Relaxed structures: amorphous Zr60Si40 oxide

A learned potential made each cell by melting and quenching, and DFT then relaxed it at 0 K.

A cell of the glass, with its volume free (O66Si13Zr20), relaxed in r2SCAN+rVV10:
99
Lattice="11.0032 0 0 0 11.0032 0 0 0 11.0032" pbc="T T T"
Zr 3.341 6.004 0
O 1.328 6.121 0.017
O 6.55 2.102 0.144
Si 6.689 5.882 0.176
O 8.106 6.556 0.531
Zr 10.061 6.286 0.746
Si 5.151 1.592 0.769
O 3.304 7.881 0.907
O 10.4 8.171 0.877
O 1.542 0.308 0.992
O 5.231 10.962 1.044
Zr 8.444 1.675 1.175
O 8.792 10.757 1.276
Si 0.496 2.967 1.385
O 6.134 5.09 1.468
O 10.294 2.026 1.795
O 0.077 4.522 1.82
O 5.658 8.727 1.828
O 3.575 5.134 2.105
O 4.882 2.186 2.262
Zr 9.954 9.528 2.281
O 1.721 2.549 2.357
Si 5.093 10.087 2.478
Zr 2.502 7.983 2.66
O 1.04 9.307 2.698
O 3.479 9.998 2.824
O 7.698 2.171 2.917
Zr 1.764 0.266 2.984
O 9.631 6.017 3.013
Zr 3.391 3.325 3.137
O 1.192 6.492 3.097
Zr 5.387 5.756 3.188
Si 0.117 5.319 3.306
O 7.059 6.634 3.513
O 8.92 8.452 3.56
O 5.859 10.847 3.652
Si 8.563 6.928 3.929
O 4.162 7.537 3.875
O 10.651 10.897 3.917
O 3.043 1.426 4.132
Zr 6.258 1.747 4.101
O 5.511 3.868 4.101
O 0.238 4.336 4.53
O 3.109 4.22 4.889
Si 0.107 10.249 5.344
O 1.717 10.546 5.329
O 8.741 6.338 5.419
Si 4.518 7.596 5.483
O 10.865 8.628 5.477
O 5.04 6.059 5.581
O 7.074 1.259 5.852
O 4.685 2.038 5.974
O 5.826 8.457 5.955
Zr 1.53 4.327 6.149
O 1.189 6.346 6.076
Zr 2.766 1.12 6.177
Zr 5.038 4.146 6.186
O 1.281 2.361 6.298
O 3.308 8.113 6.375
Si 0.253 7.532 6.59
O 10.457 10.877 6.677
O 6.77 4.37 7.116
Zr 5.832 0.829 7.282
Zr 8.353 5.731 7.257
O 4.04 10.784 7.257
O 3.472 4.174 7.454
Si 6.304 8.452 7.513
O 10.164 6.777 7.575
O 7.097 9.908 7.607
O 7.285 7.254 7.905
O 1.037 8.224 7.863
O 8.99 3.891 8.084
O 0.949 4.557 8.213
Zr 2.999 8.966 8.19
Si 10.732 10.994 8.268
O 5.305 2.599 8.502
O 2.746 1.975 8.562
O 5.071 8.531 8.562
O 1.282 10.562 8.666
O 7.425 1.009 8.769
O 10.683 1.506 8.763
Si 3.761 3.224 8.806
Zr 0.874 6.391 9.02
O 9.463 10.206 8.993
Si 7.855 10.441 9.012
Zr 7.333 3.168 9.183
O 2.861 7.089 9.223
Zr 10.577 3.398 9.297
O 6.875 4.901 9.905
O 10.184 5.489 9.928
O 3.704 4.285 10.015
O 3.531 10.016 10.024
Zr 2.303 0.679 10.214
O 7.002 9.729 10.173
O 8.928 2.905 10.519
O 3.87 1.785 10.849
O 0.917 2.918 10.839
O 5.451 6.897 10.764
Zr 5.216 8.975 10.807

A cell of the glass, with its volume free (O66Si13Zr20), relaxed in r2SCAN+rVV10:
99
Lattice="11.0519 0 0 0 11.0519 0 0 0 11.0519" pbc="T T T"
Si 2.544 7.61 0.308
O 3.964 8.41 0.413
Zr 2.428 4.053 0.661
Zr 8.116 4.249 0.678
O 1.19 2.392 0.835
Si 7.025 0.242 0.901
O 1.402 8.548 1.01
Si 0.076 9.484 0.997
O 6.514 9.73 0.954
O 3.858 2.386 1.117
O 6.367 3.42 1.055
Zr 2.536 0.692 1.185
O 8.548 0.716 1.206
O 2.514 6.233 1.207
O 6.01 7.133 1.176
O 0.531 11.042 1.288
Zr 10.297 1.765 1.391
Si 5.327 2.447 1.808
O 5.969 0.967 1.941
O 9.754 3.699 2.032
O 8.254 5.862 2.012
O 10.177 9.054 2.233
Zr 5.024 8.916 2.267
Si 6.867 6.618 2.441
O 3.261 10.258 2.395
O 2.487 4.29 2.629
O 0.028 6.431 2.896
O 6.025 5.479 3.235
O 2.259 1.563 3.254
O 5.125 3.043 3.346
Zr 2.112 6.308 3.279
O 3.599 7.796 3.255
O 10.568 1.513 3.379
O 6.792 7.949 3.373
Zr 9.771 5.035 3.549
O 7.825 3.61 3.868
Si 6.272 4.069 3.972
Zr 10.423 8.196 4.009
Si 0.909 1.064 4.06
O 5.014 9.9 4.072
Zr 2.829 9.459 4.337
Zr 2.644 3.34 4.443
O 8.971 6.703 4.39
O 1.06 10.557 4.442
O 0.882 4.701 4.539
O 1.376 7.983 4.462
O 3.263 5.421 4.742
O 8.129 0.639 5.036
O 1.139 2.111 5.299
O 9.167 9.016 5.375
Zr 8.591 2.422 5.542
O 5.945 4.209 5.528
Zr 7.384 7.695 5.483
O 9.825 4.243 5.595
Si 5.313 10.327 5.621
O 5.373 0.869 5.756
O 5.508 7.056 5.858
O 3.703 3.217 6.085
Si 0.247 4.808 6.065
O 6.667 9.554 6.119
O 3.838 9.796 6.238
Zr 4.495 5.479 6.272
O 9.962 1.293 6.688
O 0.392 6.289 6.674
Zr 8.685 10.596 6.651
Zr 5.397 2.45 6.998
O 7.375 2.606 7.011
O 8.028 6.693 7.069
O 1.028 3.919 7.18
Zr 0.732 1.845 7.342
O 2.345 0.812 7.585
O 3.146 5.704 7.949
O 10.111 9.862 7.929
O 5.22 4.346 8.06
O 7.455 11.018 8.164
O 4.975 1.067 8.468
Zr 1.112 5.974 8.609
Zr 3.207 10.473 8.602
O 1.522 9.402 8.736
O 10.152 4.859 8.752
Zr 8.761 6.551 8.834
O 10.691 7.475 8.971
Si 10.994 9.12 9.021
Si 6.168 0.125 9.072
Si 4.338 5.272 9.069
O 0.234 2.299 9.184
O 5.295 9.765 9.23
O 5.154 6.62 9.4
Si 10.688 3.67 9.744
O 7.803 8.072 9.697
O 2.163 7.11 9.89
O 7.884 5.347 10.2
O 3.768 4.469 10.315
O 0.904 4.591 10.323
O 2.987 0.102 10.445
Zr 5.987 8.117 10.355
O 6.617 0.77 10.481
O 10.529 9.508 10.55
O 9.545 3.098 10.752

A cell of the glass, with its volume free (O66Si13Zr20), relaxed in r2SCAN+rVV10:
99
Lattice="10.8839 0 0 0 10.8839 0 0 0 10.8839" pbc="T T T"
O 3.758 5.102 0.229
Zr 5.463 6.563 0.464
O 10.021 6.35 0.565
O 6.782 2.623 0.844
O 8.917 3.865 0.822
O 9.898 9.427 0.768
O 2.699 0.477 1.037
Si 5.969 1.208 1.024
O 10.733 1.463 0.958
Zr 7.887 8.909 1.043
Zr 0.73 10.505 1.098
O 7.288 6.87 1.336
O 7.265 0.191 1.377
Zr 0.053 4.819 1.535
Zr 8.781 1.767 1.701
O 4.055 7.329 1.745
O 5.546 5.015 1.894
O 1.574 5.906 2.004
Zr 7.489 4.883 2.069
O 4.946 1.342 2.271
Zr 3.426 5.157 2.334
Si 3.561 0.503 2.457
O 2.552 3.433 2.599
O 4.058 9.856 2.644
O 8.339 8.573 2.95
O 1.133 9.81 2.94
O 9.321 5.571 2.999
Si 4.036 8.309 3.028
O 8.035 3.051 3.135
O 10.85 3.528 3.123
O 9.712 0.79 3.309
O 2.709 1.045 3.709
O 2.68 7.9 3.829
O 5.347 8.014 3.919
Zr 1.632 2.68 4.149
Si 1.327 8.757 4.144
O 4.311 5.273 4.167
O 7.123 5.325 4.159
Zr 9.039 7.263 4.215
O 10.867 7.916 4.341
Zr 9.246 3.951 4.5
Si 10.088 0.925 4.869
Si 5.689 5.011 4.923
O 10.498 2.48 5.239
O 0.57 0.275 5.461
O 5.722 3.507 5.579
O 2.264 3.865 5.631
O 9.785 5.565 5.65
O 8.853 0.396 5.798
Zr 5.867 8.178 5.782
O 1.759 9.079 5.77
O 7.958 7.941 5.858
O 5.99 10.128 6.007
O 5.751 6.03 6.222
O 8.252 3.383 6.298
O 2.001 6.454 6.387
Si 6.746 3.002 6.728
Si 2.501 7.942 6.708
O 4.067 8.115 6.76
Si 2.292 4.906 6.859
O 6.392 1.506 7.205
Si 9.217 10.881 7.325
Zr 1.156 10.616 7.357
Si 6.294 10.815 7.406
O 10.064 9.485 7.49
Zr 9.846 5.119 7.6
O 2.862 0.466 7.742
O 10.266 1.074 7.942
O 1.03 4.542 7.877
O 3.576 4.926 7.902
O 7.964 5.988 7.927
Zr 8.489 8.016 7.928
O 7.808 10.395 7.986
O 6.362 8.027 8.097
O 1.879 8.604 8.136
O 6.46 3.739 8.176
Zr 5.889 5.772 8.254
O 10.256 6.942 8.389
O 5.326 10.249 8.573
O 9.413 3.651 8.942
Si 5.277 8.722 9.307
O 4.708 7.039 9.424
O 2.934 2.622 9.604
O 1.101 0.409 9.739
Zr 3.311 0.741 9.745
Zr 2.458 4.562 9.748
Si 2.38 8.204 9.707
O 1.862 6.688 9.813
Zr 10.677 2.084 9.85
O 8.558 8.294 9.924
O 3.686 9.151 9.864
Zr 7.686 3.415 9.957
O 6.613 5.198 10.198
O 8.747 1.628 10.325
Zr 10.511 7.729 10.325
O 5.161 0.922 10.57
O 0.724 3.855 10.661
O 6.063 8.674 10.773
O 1.353 8.887 10.779
